Relaxed point defects in Ag3SbSe4 (Pmn21)

Each is one defect in a periodic cell, named by the atoms that it adds and removes. Nearby atoms may have rearranged, and its site needn't be the most stable one. Unless it was free, the lattice is the bulk crystal's, which may come from another functional.

One Ag vacancy (Ag17Sb6Se24, charge -1), loosely relaxed in r2SCAN:
47
Lattice="0 7.4239 -7.0438 8.4263 0 -7.0438 -8.4263 -7.4239 -7.0438" pbc="T T T"
Sb -0.005 -1.267 -17.704
Se -2.087 -2.507 -16.905
Se 0.24 1.075 -16.915
Ag 6.179 4.998 -14.353
Ag -2.169 -2.405 -14.26
Ag 2.197 -2.438 -14.327
Sb 4.205 1.31 -14.251
Ag 0.074 1.129 -14.233
Sb -4.228 1.327 -14.212
Ag 0.156 -6.283 -13.98
Se -2.11 -4.932 -13.38
Se -2.113 2.483 -13.405
Se 2.179 2.583 -13.373
Se -4.181 -1.017 -13.265
Se 0.026 -1.334 -13.22
Ag -6.397 -5.127 -10.806
Ag -2.19 2.265 -10.759
Ag 2.052 2.268 -10.79
Ag 6.473 2.401 -10.779
Ag -1.847 -5.054 -10.711
Sb 0.011 -1.285 -10.682
Ag 4.044 -1.162 -10.5
Ag -4.266 -0.96 -10.525
Ag 4.148 6.326 -10.523
Se 1.976 -2.681 -9.924
Se -6.373 -2.559 -9.911
Se -2.112 -2.469 -9.934
Se -2.116 4.885 -9.933
Se 2.025 4.856 -9.875
Se -0.059 1.066 -9.753
Se -4.145 -6.007 -9.715
Se 4.264 1.365 -9.688
Se -4.481 1.539 -9.695
Ag 2.177 -2.298 -7.352
Ag -2.263 -2.433 -7.292
Ag 2.166 5.161 -7.27
Sb 4.238 1.304 -7.151
Ag 0.077 1.084 -7.021
Se -2.131 2.5 -6.369
Se 2.178 2.583 -6.376
Se -6.179 -4.873 -6.179
Se -0.039 -1.411 -6.18
Se -4.217 -1.01 -6.219
Se 4.218 -1.031 -6.207
Se -0.071 6.029 -6.159
Sb -0.032 -1.314 -3.646
Se 0.001 1.007 -2.661

One Sb vacancy (Ag18Sb5Se24, charge -5), relaxed in r2SCAN:
47
Lattice="0 7.4239 -7.0438 8.4263 0 -7.0438 -8.4263 -7.4239 -7.0438" pbc="T T T"
Sb -0.025 -1.287 -17.731
Se 0.181 1.128 -16.925
Ag 1.799 -2.04 -14.525
Ag -1.783 -2.347 -14.391
Ag 0.124 0.55 -14.299
Ag 6.24 4.992 -14.277
Sb -4.263 1.297 -14.163
Sb 4.236 1.277 -14.236
Ag 0.046 -6.034 -13.825
Se -2.074 2.309 -13.403
Se 2.153 2.478 -13.436
Se -4.055 -1.105 -13.349
Se -2.235 -4.767 -13.221
Se 0.024 -1.566 -12.829
Ag -6.308 -5.126 -10.75
Ag 2.26 -4.644 -10.757
Ag 1.758 2.215 -10.84
Ag 6.373 2.261 -10.727
Ag -1.85 2.424 -10.685
Ag -4.045 -1.187 -10.598
Ag -1.874 -4.776 -10.503
Ag 3.898 -1.169 -10.494
Ag 4.041 6.235 -10.486
Se -6.253 -2.493 -10.019
Se -0.078 0.741 -9.973
Se 1.712 -2.322 -9.898
Se 6.263 4.839 -9.918
Se -1.945 -2.354 -9.823
Se 1.959 4.795 -9.816
Se -4.096 -6.125 -9.695
Se -4.179 1.349 -9.741
Se 4.081 1.442 -9.692
Ag -0.019 1.041 -7.463
Ag 2.165 -2.37 -7.421
Ag -2.281 -2.519 -7.301
Ag 2.242 5.012 -7.155
Sb 4.256 1.265 -7.134
Se -6.238 -4.545 -6.381
Se 2.11 2.419 -6.348
Se -2.088 2.458 -6.338
Se -0.055 -1.355 -6.173
Se 4.174 -1.113 -6.168
Se -4.268 -1.037 -6.21
Se -0.007 6.193 -6.215
Sb -0.05 -1.28 -3.632
Se -2.205 -2.403 -2.851
Se 0.025 1.063 -2.592

One Sb vacancy (Ag18Sb5Se24, charge -3), loosely relaxed in r2SCAN:
47
Lattice="0 7.4239 -7.0438 8.4263 0 -7.0438 -8.4263 -7.4239 -7.0438" pbc="T T T"
Sb -0.021 -1.233 -17.759
Se 0.128 1.163 -16.921
Ag 1.815 -2.034 -14.473
Ag -1.806 -2.41 -14.415
Ag 6.243 4.958 -14.276
Ag 0.134 0.633 -14.234
Sb 4.225 1.248 -14.23
Sb -4.216 1.33 -14.143
Ag 0.097 -6.065 -13.867
Se 2.149 2.512 -13.479
Se -4.031 -1.077 -13.359
Se -2.033 2.347 -13.376
Se -2.208 -4.813 -13.279
Se -0.033 -1.545 -12.864
Ag -6.348 -5.162 -10.753
Ag 2.196 -4.604 -10.75
Ag 1.844 2.323 -10.849
Ag 6.327 2.289 -10.753
Ag -4.14 -1.211 -10.629
Ag -1.918 2.356 -10.589
Ag -1.934 -4.71 -10.502
Ag 3.826 -1.345 -10.478
Ag 4.023 6.292 -10.494
Se -6.342 -2.524 -9.986
Se 6.308 4.897 -9.969
Se 1.546 -2.302 -9.898
Se -0.011 0.791 -9.949
Se -1.974 -2.264 -9.801
Se 1.951 4.822 -9.783
Se -4.102 -6.064 -9.684
Se -4.254 1.333 -9.733
Se 4.103 1.317 -9.684
Ag 2.344 -2.34 -7.53
Ag 0.073 0.965 -7.423
Ag -2.14 -2.52 -7.265
Sb 4.242 1.272 -7.145
Ag 2.261 5.038 -7.123
Se -6.2 -4.571 -6.376
Se -2.082 2.415 -6.365
Se 2.111 2.443 -6.348
Se 0.051 -1.407 -6.161
Se -4.251 -1.087 -6.242
Se 4.204 -1.093 -6.16
Se -0.011 6.171 -6.214
Sb -0.075 -1.292 -3.63
Se -2.207 -2.471 -2.851
Se -0.018 1.044 -2.617

One Sb vacancy (Ag18Sb5Se24, charge -4, atomic moments summing to 0.7 μB), relaxed in r2SCAN:
47
Lattice="0 7.4239 -7.0438 8.4263 0 -7.0438 -8.4263 -7.4239 -7.0438" pbc="T T T"
Sb -0.031 -1.25 -17.752
Se 0.193 1.15 -16.924
Ag 1.823 -2.037 -14.514
Ag -1.805 -2.371 -14.414
Ag 0.157 0.568 -14.277
Ag 6.236 4.98 -14.291
Sb 4.24 1.25 -14.23
Sb -4.238 1.326 -14.148
Ag 0.086 -6.055 -13.836
Se 2.18 2.495 -13.455
Se -4.049 -1.087 -13.374
Se -2.036 2.332 -13.411
Se -2.222 -4.801 -13.278
Se 0.005 -1.579 -12.859
Ag 1.748 2.208 -10.852
Ag -6.324 -5.168 -10.75
Ag 2.268 -4.592 -10.738
Ag 6.354 2.261 -10.712
Ag -1.916 2.403 -10.695
Ag -4.122 -1.202 -10.642
Ag -1.853 -4.749 -10.52
Ag 3.829 -1.23 -10.462
Ag 4.029 6.284 -10.474
Se -6.331 -2.526 -10.021
Se 6.296 4.869 -9.959
Se 1.593 -2.302 -9.893
Se -0.118 0.775 -9.893
Se -1.991 -2.311 -9.808
Se 1.956 4.785 -9.827
Se -4.082 -6.071 -9.682
Se -4.221 1.331 -9.735
Se 4.078 1.409 -9.678
Ag 2.3 -2.354 -7.489
Ag -0.005 1.026 -7.369
Ag -2.171 -2.506 -7.264
Ag 2.241 5.027 -7.176
Sb 4.24 1.266 -7.134
Se -6.216 -4.543 -6.37
Se 2.114 2.441 -6.339
Se -2.1 2.453 -6.325
Se 0.05 -1.392 -6.163
Se -4.24 -1.072 -6.219
Se -0.009 6.172 -6.218
Se 4.204 -1.097 -6.15
Sb -0.071 -1.305 -3.631
Se -2.232 -2.428 -2.856
Se 0.01 1.031 -2.604

One Sb vacancy (Ag18Sb5Se24, charge -6, atomic moments summing to 0.7 μB), loosely relaxed in r2SCAN:
47
Lattice="0 7.4239 -7.0438 8.4263 0 -7.0438 -8.4263 -7.4239 -7.0438" pbc="T T T"
Sb -0.037 -1.28 -17.705
Se 0.244 1.152 -16.93
Ag 1.864 -1.987 -14.533
Ag -1.8 -2.377 -14.385
Ag 0.156 0.548 -14.304
Ag 6.232 4.972 -14.267
Sb -4.273 1.322 -14.162
Sb 4.21 1.321 -14.237
Ag 0.048 -6.054 -13.839
Se -4.064 -1.101 -13.39
Se -2.041 2.292 -13.44
Se 2.013 2.477 -13.345
Se -2.23 -4.795 -13.211
Se 0.035 -1.599 -12.864
Ag 2.31 -4.611 -10.782
Ag -6.322 -5.098 -10.747
Ag -4.057 -1.12 -10.655
Ag 1.711 2.224 -10.75
Ag 6.371 2.259 -10.721
Ag -1.766 2.401 -10.731
Ag -1.842 -4.807 -10.489
Ag 3.921 -1.188 -10.506
Ag 4.057 6.245 -10.527
Se -6.225 -2.461 -10.03
Se 1.723 -2.312 -9.872
Se -0.082 0.659 -9.941
Se 6.223 4.822 -9.895
Se -2.026 -2.38 -9.832
Se -4.116 1.388 -9.843
Se 1.965 4.82 -9.808
Se -4.107 -6.121 -9.705
Se 4.072 1.446 -9.701
Ag 2.128 -2.488 -7.391
Ag -0.036 1.054 -7.447
Ag -2.262 -2.502 -7.296
Sb 4.236 1.257 -7.128
Ag 2.212 5.016 -7.148
Se -6.278 -4.527 -6.41
Se 2.079 2.43 -6.344
Se -2.006 2.49 -6.294
Se -0.049 -1.33 -6.168
Se -4.25 -1.052 -6.2
Se 4.152 -1.144 -6.184
Se -0.022 6.198 -6.202
Sb -0.057 -1.272 -3.627
Se -2.189 -2.436 -2.849
Se 0.026 1.066 -2.573

One Sb vacancy (Ag18Sb5Se24, charge -2, atomic moments summing to 0.7 μB), relaxed in r2SCAN:
47
Lattice="0 7.4239 -7.0438 8.4263 0 -7.0438 -8.4263 -7.4239 -7.0438" pbc="T T T"
Sb 0.026 -1.251 -17.812
Se 0.026 1.042 -16.742
Ag 2.264 -1.707 -14.701
Ag -1.761 -2.332 -14.549
Sb 4.22 1.386 -14.256
Ag 0.341 0.369 -14.089
Ag 6.176 5.09 -14.064
Sb -4.297 1.262 -13.994
Ag 0.12 -5.982 -13.889
Se -3.945 -1.206 -13.414
Se -2.298 -4.832 -13.283
Se 1.735 -4.059 -13.287
Se -1.855 1.958 -13.33
Se 2.155 2.401 -13.195
Se 0.213 -2.088 -12.95
Ag -2.487 3.01 -11.08
Ag 6.476 2.287 -10.912
Ag 1.941 -4.745 -10.785
Ag -6.281 -5.222 -10.664
Ag -4.074 -1.051 -10.71
Ag 4.07 -0.752 -10.704
Ag 4.033 6.313 -10.654
Ag -1.968 -4.875 -10.615
Se -6.287 -2.499 -10.112
Ag 1.514 2.071 -10.126
Se 6.35 4.908 -10.085
Se 0.217 -0.169 -9.897
Se 1.885 -1.909 -9.759
Se -4.315 1.484 -9.782
Se 1.911 4.709 -9.82
Se -2.131 -2.464 -9.75
Se 4.171 1.714 -9.617
Se -4.096 -6.151 -9.544
Ag 0.13 1.106 -7.629
Ag -1.624 -3.098 -7.359
Ag 1.768 -2.727 -7.305
Ag 2.251 5.029 -7.152
Sb 4.169 1.302 -7.096
Se -1.997 2.491 -6.513
Se 3.982 -1.093 -6.286
Se -4.041 -0.924 -6.31
Se 2.035 2.462 -6.295
Se 0.027 6.295 -6.263
Se -0.18 -1.246 -6.141
Sb -0.057 -1.297 -3.619
Se -2.237 -2.222 -2.703
Se -0.004 1.03 -2.606

One interstitial Se atom (Ag18Sb6Se25, charge -2), loosely relaxed in r2SCAN:
49
Lattice="0 7.4239 -7.0438 8.4263 0 -7.0438 -8.4263 -7.4239 -7.0438" pbc="T T T"
Ag 2.109 2.52 -17.92
Sb 0.075 -1.376 -17.483
Se 0.032 1.149 -16.972
Ag -2.633 -2.324 -14.823
Se 0.124 -1.189 -14.584
Ag -0.069 1.4 -14.261
Ag 0.066 -6.465 -14.053
Sb -4.187 1.239 -14.086
Sb 4.131 1.315 -14.114
Ag 6.349 5.079 -14.032
Se -2.148 -4.873 -13.602
Se 2.075 2.581 -13.269
Se -2.152 2.56 -13.213
Se 0.017 -3.05 -13.104
Se -3.881 -1.071 -13.012
Se 4.071 -0.983 -13.047
Ag -1.833 -4.677 -10.98
Sb -0.015 -0.923 -10.856
Ag -5.957 -5.607 -10.772
Ag 6.43 2.213 -10.605
Ag -1.945 2.349 -10.581
Ag 1.946 2.37 -10.633
Ag 4.024 6.464 -10.591
Ag 4.073 -1.309 -10.289
Se 6.235 4.84 -10.285
Se -6.242 -2.89 -10.238
Ag -4.195 -1.246 -10.248
Se 1.841 -2.463 -9.805
Se -1.887 -2.356 -9.724
Se 4.167 1.265 -9.676
Se -3.732 -6.052 -9.595
Se -4.265 1.354 -9.617
Se -2.089 4.906 -9.639
Se 2.098 4.893 -9.645
Se 0.015 1.155 -9.335
Ag -5.511 -2.393 -7.816
Ag -2.47 -2.398 -7.179
Ag 1.926 -2.344 -7.237
Sb 4.203 1.156 -7.128
Ag 2.474 5.042 -6.967
Ag -0.034 1.005 -6.693
Se -6.336 -4.696 -6.454
Se 2.164 2.429 -6.274
Se 4.081 -1.202 -6.225
Se -2.229 2.48 -6.206
Se -0.205 -1.496 -5.969
Se 0.152 5.987 -6.008
Sb -0.002 -1.375 -3.448
Se 0.136 1.016 -2.663

One interstitial Se atom (Ag18Sb6Se25, charge -1, atomic moments summing to 0.7 μB), relaxed in r2SCAN:
49
Lattice="0 7.4239 -7.0438 8.4263 0 -7.0438 -8.4263 -7.4239 -7.0438" pbc="T T T"
Ag 2.109 2.519 -17.897
Sb 0.055 -1.368 -17.625
Se 0.055 1.09 -16.926
Ag -2.613 -2.356 -14.795
Se 0.078 -1.326 -14.537
Ag -0.017 1.242 -14.16
Ag 0.097 -6.459 -14.074
Sb -4.102 1.27 -14.105
Sb 4.127 1.308 -14.132
Ag 6.28 5.05 -14.077
Se -2.157 -4.9 -13.57
Se -2.072 2.571 -13.251
Se 2.069 2.577 -13.3
Se 0.057 -3.083 -12.997
Se -3.898 -1.046 -13.039
Se 4.05 -0.986 -13.035
Ag -1.776 -4.702 -10.937
Ag -6.013 -5.571 -10.761
Sb -0.001 -0.916 -10.829
Ag 1.923 2.35 -10.68
Ag 6.399 2.224 -10.61
Ag -1.932 2.332 -10.623
Ag 4.011 6.477 -10.526
Ag 4.073 -1.296 -10.257
Se 6.231 4.856 -10.267
Se -6.259 -2.84 -10.219
Ag -4.172 -1.254 -10.248
Se 1.85 -2.467 -9.775
Se -1.885 -2.367 -9.721
Se 4.146 1.288 -9.676
Se -2.102 4.89 -9.672
Se 2.082 4.883 -9.694
Se -3.764 -6.006 -9.609
Se -4.248 1.347 -9.632
Se 0.015 1.168 -9.325
Ag -5.59 -2.308 -7.806
Ag -2.478 -2.36 -7.178
Ag 1.994 -2.308 -7.207
Sb 4.161 1.211 -7.136
Ag 2.484 5.068 -7.044
Ag -0.043 1.022 -6.684
Se -6.254 -4.779 -6.449
Se 2.14 2.479 -6.265
Se 4.113 -1.121 -6.178
Se -2.247 2.476 -6.201
Se 0.125 5.956 -6.098
Se -0.186 -1.488 -5.99
Sb -0.024 -1.364 -3.468
Se 0.105 1.025 -2.671

One interstitial Ag atom (Ag19Sb6Se24, charge +1), relaxed in r2SCAN:
49
Lattice="0 7.4239 -7.0438 8.4263 0 -7.0438 -8.4263 -7.4239 -7.0438" pbc="T T T"
Ag 2.033 1.977 -17.845
Sb -0.032 -1.309 -17.708
Se -2.115 -2.518 -16.952
Se -0.073 1.006 -16.695
Ag -2.257 -2.437 -14.354
Ag 2.08 -2.249 -14.37
Sb -4.269 1.238 -14.262
Ag 6.17 4.939 -14.267
Sb 4.178 1.286 -14.157
Ag 0.014 -6.339 -13.998
Ag 0.066 1.187 -13.911
Se -2.158 -4.908 -13.405
Se 2.168 2.642 -13.381
Se -2.277 2.56 -13.345
Se -0.1 -1.339 -13.233
Se -4.203 -1.047 -13.248
Ag -6.416 -5.142 -10.815
Ag -1.921 -4.969 -10.801
Ag 2.08 2.302 -10.792
Ag 6.509 2.391 -10.785
Sb 0.004 -1.314 -10.701
Ag -1.672 2.363 -10.72
Ag -4.341 -0.985 -10.55
Ag 4.102 -1.094 -10.461
Ag 4.14 6.369 -10.525
Se 2.021 -2.677 -9.9
Se -6.374 -2.553 -9.904
Se -2.118 -2.448 -9.929
Se -2.037 4.914 -9.856
Se 2.072 4.857 -9.863
Se -4.164 -5.974 -9.724
Se 4.292 1.39 -9.681
Se -4.067 1.478 -9.662
Se 0.145 0.95 -9.617
Ag -2.242 -2.363 -7.336
Ag 2.204 -2.249 -7.314
Ag 2.145 5.162 -7.275
Sb 4.201 1.295 -7.148
Ag 0.109 1.068 -6.852
Se 2.164 2.603 -6.362
Se -6.278 -4.858 -6.345
Se -2.14 2.447 -6.343
Se -0.043 -1.455 -6.173
Se -4.244 -1.076 -6.194
Se 4.24 -1.027 -6.192
Se -0.067 6.017 -6.153
Ag -4.17 -3.697 -4.534
Sb 0.045 -1.288 -3.644
Se 0.008 1.021 -2.644

One interstitial Sb atom (Ag18Sb7Se24, charge +3), loosely relaxed in r2SCAN:
49
Lattice="0 7.4239 -7.0438 8.4263 0 -7.0438 -8.4263 -7.4239 -7.0438" pbc="T T T"
Ag 2.058 2.107 -17.781
Sb 0.003 -1.332 -17.714
Se -0.058 1.023 -16.783
Ag -2.219 -2.517 -14.437
Ag 2.175 -2.252 -14.289
Sb -4.244 1.069 -14.309
Ag -0.095 -6.42 -14.169
Sb 4.14 1.379 -14.155
Ag 0.248 0.995 -14.106
Ag 6.274 4.932 -14.089
Se 2.105 2.729 -13.474
Se -2.156 -4.929 -13.407
Se -2.168 2.316 -13.387
Se -0.087 -1.431 -13.265
Se -4.147 -1.177 -13.25
Ag 2.033 2.385 -10.882
Ag 6.427 2.402 -10.859
Ag -6.364 -5.116 -10.826
Ag -1.995 -5.001 -10.814
Sb -0.063 -1.284 -10.744
Ag -1.876 2.405 -10.68
Ag -4.312 -1.203 -10.582
Ag 4.156 6.324 -10.648
Ag 4.158 -1.095 -10.259
Se 6.319 4.908 -9.971
Se 1.977 -2.622 -9.855
Se -2.097 -2.52 -9.89
Se 2.079 4.878 -9.896
Se -6.383 -2.599 -9.829
Se -2.004 4.914 -9.751
Se -4.174 -6.048 -9.743
Se 0.083 1.013 -9.739
Se -4.122 1.285 -9.684
Se 4.224 1.426 -9.726
Ag -2.306 -2.605 -7.274
Ag 2.217 5.075 -7.306
Ag 2.118 -2.122 -7.246
Sb 4.197 1.313 -7.192
Ag 0.142 1.004 -7.002
Se -6.245 -4.934 -6.364
Se -2.1 2.409 -6.432
Se 2.138 2.558 -6.378
Se 4.261 -1.034 -6.276
Se -0.16 -1.461 -6.191
Se 0.054 6.019 -6.157
Se -4.156 -1.093 -6.141
Sb -4.218 -3.542 -4.721
Sb 0.068 -1.265 -3.667
Se -0.023 1.067 -2.736

One interstitial Sb atom (Ag18Sb7Se24, charge +1), loosely relaxed in r2SCAN:
49
Lattice="0 7.4239 -7.0438 8.4263 0 -7.0438 -8.4263 -7.4239 -7.0438" pbc="T T T"
Ag 2.227 1.541 -17.924
Sb -0.098 -1.397 -17.756
Se -0.002 0.939 -16.726
Ag -2.129 -2.865 -14.511
Sb -4.038 1.149 -14.173
Sb 4.201 1.248 -14.198
Ag 6.199 5.03 -14.232
Ag 0.083 -6.334 -14.039
Ag 0.182 0.744 -14.006
Se 0.17 -1.88 -13.685
Se -1.934 2.374 -13.433
Se 2.065 2.477 -13.438
Se -3.891 -1.2 -13.313
Se -2.214 -5.154 -13.241
Sb 0.37 -3.365 -11.622
Sb -0.216 -0.109 -10.796
Ag 1.966 2.479 -10.821
Ag -1.844 2.582 -10.823
Ag 4.028 6.488 -10.758
Ag 4.189 -0.944 -10.676
Ag 6.453 2.357 -10.682
Ag -4.428 -1.161 -10.625
Ag -1.917 -4.741 -10.509
Se -6.434 -2.746 -10.122
Se 6.155 4.93 -10.067
Se -1.948 -2.078 -9.99
Se 1.769 -1.866 -9.995
Se 2.068 4.986 -9.792
Se -4.04 -5.986 -9.665
Se -3.976 1.315 -9.68
Se 4.175 1.487 -9.678
Se 0.033 1.743 -9.155
Ag -5.803 -2.331 -7.667
Ag -2.164 -2.622 -7.455
Ag 1.899 -2.456 -7.371
Sb 4.119 1.213 -7.163
Ag 2.281 5.169 -7.168
Ag -0.007 1.162 -6.477
Se 4.01 -1.169 -6.353
Se -6.122 -4.969 -6.296
Se -4.045 -1.1 -6.255
Se 2.199 2.601 -6.266
Se -2.28 2.55 -6.232
Se -0.014 6.001 -6.193
Se -0.163 -1.399 -6.1
Ag 2.119 2.011 -3.743
Sb -0.051 -1.318 -3.567
Se -2.195 -2.402 -2.768
Se -0.012 1.027 -2.619

One interstitial Sb atom (Ag18Sb7Se24, charge +2, atomic moments summing to 0.7 μB), loosely relaxed in r2SCAN:
49
Lattice="0 7.4239 -7.0438 8.4263 0 -7.0438 -8.4263 -7.4239 -7.0438" pbc="T T T"
Ag 2.053 2.058 -17.793
Sb -0.005 -1.334 -17.734
Se -0.065 1.005 -16.778
Ag -2.228 -2.479 -14.433
Ag 2.047 -2.32 -14.335
Sb -4.219 1.09 -14.272
Ag 6.231 5.034 -14.188
Ag -0.086 -6.407 -14.131
Ag 0.279 1.028 -14.109
Sb 4.175 1.303 -14.12
Se 2.136 2.74 -13.486
Se -2.144 -4.905 -13.408
Se -2.115 2.273 -13.369
Se -0.117 -1.394 -13.247
Se -4.178 -1.18 -13.246
Ag 2.039 2.351 -10.915
Ag 6.46 2.409 -10.887
Ag -6.37 -5.145 -10.829
Ag -1.986 -5.006 -10.808
Sb -0.063 -1.295 -10.727
Ag -4.284 -1.241 -10.56
Ag -1.894 2.358 -10.643
Ag 4.14 6.326 -10.606
Ag 4.154 -1.011 -10.294
Se 6.314 4.91 -9.97
Se -6.397 -2.618 -9.864
Se 2.001 -2.625 -9.879
Se 2.06 4.859 -9.914
Se -2.081 -2.539 -9.849
Se -2.018 4.925 -9.812
Se -4.17 -6.045 -9.722
Se 0.099 1.003 -9.729
Se -4.127 1.242 -9.677
Se 4.243 1.487 -9.722
Ag 2.16 -2.142 -7.281
Ag 2.204 5.069 -7.33
Ag -2.208 -2.632 -7.213
Sb 4.207 1.333 -7.185
Ag 0.063 1.105 -7.005
Se -6.256 -4.967 -6.368
Se -2.112 2.531 -6.448
Se 2.149 2.566 -6.374
Se -0.101 -1.381 -6.207
Se 4.244 -0.996 -6.247
Se 0.042 6.01 -6.174
Se -4.223 -1.31 -6.133
Sb -4.216 -3.521 -4.652
Sb 0.067 -1.251 -3.691
Se -0.021 1.062 -2.715

Se in place of one Ag atom (Ag17Sb6Se25, charge +1), loosely relaxed in r2SCAN:
48
Lattice="0 7.4239 -7.0438 8.4263 0 -7.0438 -8.4263 -7.4239 -7.0438" pbc="T T T"
Sb 0.048 -1.37 -17.729
Se -2.034 -2.549 -16.907
Se -0.111 1.011 -16.877
Ag 2.083 -2.072 -14.355
Ag 6.156 4.96 -14.361
Ag -2.309 -2.461 -14.312
Ag 0.217 1.096 -14.183
Sb 4.293 1.257 -14.165
Ag -0.088 -6.472 -14.124
Sb -4.15 1.288 -14.149
Se -2.162 -4.939 -13.38
Se -2.042 2.436 -13.368
Se 2.243 2.539 -13.337
Se -0.141 -1.338 -13.231
Se -4.198 -1.029 -13.181
Se 1.551 -4.613 -11.227
Ag -6.369 -5.094 -10.803
Ag -2.147 -4.954 -10.762
Ag -2.167 2.144 -10.768
Ag 2.03 2.302 -10.761
Sb -0.004 -1.199 -10.702
Ag 6.462 2.343 -10.735
Ag 4.481 -1.025 -10.551
Ag 4.195 6.265 -10.575
Ag -4.114 -0.985 -10.488
Se 2.205 -2.404 -9.982
Se -6.277 -2.534 -9.873
Se -1.98 4.773 -9.899
Se -2.001 -2.477 -9.82
Se 2.11 4.827 -9.842
Se -0.012 1.079 -9.676
Se 4.243 1.409 -9.66
Se -4.227 -6.099 -9.638
Se -4.375 1.46 -9.589
Ag 2.21 -2.426 -7.319
Ag 2.201 5.159 -7.258
Ag -2.176 -2.48 -7.185
Sb 4.192 1.278 -7.13
Ag 0.093 1.081 -6.937
Se -6.493 -4.752 -6.493
Se 2.168 2.593 -6.355
Se -2.09 2.488 -6.305
Se 0.026 -1.422 -6.159
Se -4.169 -1.086 -6.191
Se 4.22 -1.071 -6.221
Se -0.051 5.932 -6.162
Sb 0.064 -1.363 -3.625
Se 0.033 0.989 -2.695

Se in place of one Sb atom (Ag18Sb5Se25, charge +1), loosely relaxed in r2SCAN:
48
Lattice="0 7.4239 -7.0438 8.4263 0 -7.0438 -8.4263 -7.4239 -7.0438" pbc="T T T"
Ag 2.074 2.319 -17.871
Sb 0.03 -1.268 -17.742
Se -2.061 -2.474 -16.939
Se 0.006 1.055 -16.782
Ag -2.308 -2.448 -14.33
Ag 2.137 -2.165 -14.259
Ag 6.174 5.031 -14.324
Sb -4.198 1.324 -14.206
Sb 4.201 1.27 -14.215
Ag 0.102 -6.338 -14.042
Ag 0.106 0.867 -14.017
Se -2.139 -4.96 -13.432
Se -2.058 2.472 -13.445
Se 2.106 2.493 -13.398
Se -0.123 -1.57 -13.172
Se -4.181 -0.99 -13.221
Ag -6.385 -5.097 -10.764
Ag -1.974 -4.962 -10.784
Ag 1.926 2.228 -10.769
Ag -1.863 2.404 -10.821
Ag 6.41 2.423 -10.765
Se 0.019 -1.239 -10.667
Ag 4.141 6.328 -10.562
Ag 4.056 -1.156 -10.525
Ag -4.212 -1.116 -10.442
Se 1.945 -2.574 -9.903
Se -1.998 -2.461 -9.94
Se 2.027 4.843 -9.9
Se -2.102 4.923 -9.911
Se -6.349 -2.535 -9.835
Se -4.151 -6.004 -9.707
Se -4.142 1.447 -9.711
Se 4.203 1.368 -9.714
Se -0.066 0.932 -9.631
Ag -2.106 -2.453 -7.356
Ag 2.121 -2.404 -7.309
Ag 2.215 5.167 -7.301
Sb 4.184 1.273 -7.17
Ag 0.048 1.22 -6.903
Se -6.252 -4.801 -6.393
Se -2.196 2.538 -6.356
Se 2.19 2.627 -6.346
Se -0.026 -1.333 -6.185
Se -4.123 -1.063 -6.238
Se 4.169 -1.062 -6.234
Se -0.03 6.01 -6.18
Sb -0.013 -1.281 -3.643
Se -0.02 1.052 -2.693

Ag in place of one Se atom (Ag19Sb6Se23, charge +1), loosely relaxed in r2SCAN:
48
Lattice="0 7.4239 -7.0438 8.4263 0 -7.0438 -8.4263 -7.4239 -7.0438" pbc="T T T"
Ag 2.69 2.808 -18.018
Sb -0.053 -1.056 -17.652
Ag -1.605 0.467 -15.858
Ag -2.346 -2.235 -14.598
Ag 2.185 -2.107 -14.469
Ag 6.371 4.933 -14.378
Sb -4.328 1.287 -14.173
Sb 4.246 1.317 -14.246
Ag -0.012 -6.215 -13.877
Se -2.063 2.406 -13.676
Ag 0.199 0.927 -13.61
Se 2.157 2.587 -13.493
Se -2.228 -4.782 -13.442
Se -0.097 -1.601 -13.206
Se -4.206 -1.03 -13.217
Se 4.179 -0.975 -13.207
Ag -1.802 2.39 -11.047
Ag -6.324 -5.178 -10.851
Ag -2.715 -4.632 -10.917
Ag 2.033 2.186 -10.898
Ag 6.585 2.17 -10.813
Ag 4.131 5.916 -10.663
Sb -0.033 -1.34 -10.648
Ag -4.437 -1.098 -10.503
Ag 4.116 -1.148 -10.455
Se -6.507 -2.574 -9.954
Se 6.433 4.735 -10.047
Se -2.083 4.863 -9.954
Se -2.167 -2.372 -9.764
Se -4.015 1.385 -9.759
Se 1.992 4.705 -9.816
Se -4.16 -6.384 -9.691
Se 2.001 -2.512 -9.667
Se -0.011 1.006 -9.743
Se 4.278 1.394 -9.729
Sb 4.193 1.303 -7.206
Ag 2.127 5.14 -7.22
Ag -2.299 -2.393 -7.143
Ag 2.268 -2.185 -7.024
Ag 0.081 1.054 -7.004
Se -6.305 -4.693 -6.415
Se -2.108 2.475 -6.351
Se 2.14 2.568 -6.38
Se 4.432 -1.012 -6.237
Se -0.053 -1.414 -6.121
Se -0.032 6.128 -6.126
Sb 0.027 -1.338 -3.588
Se 0.128 0.973 -2.59

Ag in place of one Se atom (Ag19Sb6Se23, charge -1), loosely relaxed in r2SCAN:
48
Lattice="0 7.4239 -7.0438 8.4263 0 -7.0438 -8.4263 -7.4239 -7.0438" pbc="T T T"
Ag 1.771 2.003 -18.327
Sb -0.023 -1.281 -17.716
Se -1.972 -2.689 -16.912
Se -0.156 1.092 -16.833
Sb -4.26 1.322 -14.353
Ag -2.357 -2.381 -14.325
Ag 1.842 -1.941 -14.318
Sb 4.161 0.965 -14.276
Ag 6.378 4.614 -14.333
Ag 0.171 0.927 -14.129
Ag -0.033 -6.282 -13.903
Se -2.094 2.42 -13.64
Se 2.187 2.451 -13.462
Ag 2.399 5.032 -13.507
Se -2.21 -4.836 -13.29
Se -4.318 -0.972 -13.304
Se -0.279 -1.38 -12.986
Se 3.999 -1.388 -12.778
Ag -2.283 2.047 -11.064
Ag 3.757 -3.188 -10.998
Ag 1.764 2.191 -10.94
Ag -4.132 -0.435 -10.687
Ag 6.345 2.095 -10.658
Ag 4.304 6.089 -10.699
Ag -6.352 -4.76 -10.595
Ag -2.163 -4.708 -10.591
Sb 0.085 -1.415 -10.42
Ag 4.962 -0.605 -10.4
Se -1.846 4.817 -9.87
Se 2.153 4.79 -9.9
Se -4.238 -6.2 -9.819
Se -6.222 -2.187 -9.839
Se -2.298 -2.225 -9.761
Se -0.212 1.047 -9.759
Se -4.499 2.066 -9.721
Se 4.01 1.612 -9.544
Ag 2.092 5.012 -7.255
Ag -2.421 -2.308 -7.137
Ag -0.087 1.087 -7.109
Sb 4.143 1.366 -7.017
Se -6.363 -4.719 -6.715
Se 4.535 -1.041 -6.328
Se -2.283 2.303 -6.219
Se 2.037 2.546 -6.226
Se -0.104 6.029 -6.171
Se -0.02 -1.411 -6.133
Sb 0.152 -1.275 -3.604
Se 0.095 1.046 -2.622
